Relaxed crystal structures

CaV3O5 (P21/m), relaxed in r2SCAN+U:
{"group": "P2_1/m", "cell": {"a": 3.021, "b": 12.601, "c": 5.171, "beta": 105.33}, "sites": [["Ca", "2e", 0.4722, 0.25, 0.9639], ["V", "2a", 0, 0, 0], ["V", "4f", 0.2716, 0.6089, 0.539], ["O", "2e", 0.8116, 0.25, 0.619], ["O", "4f", 0.0904, 0.1408, 0.2037], ["O", "4f", 0.3643, 0.0485, 0.7135]]}
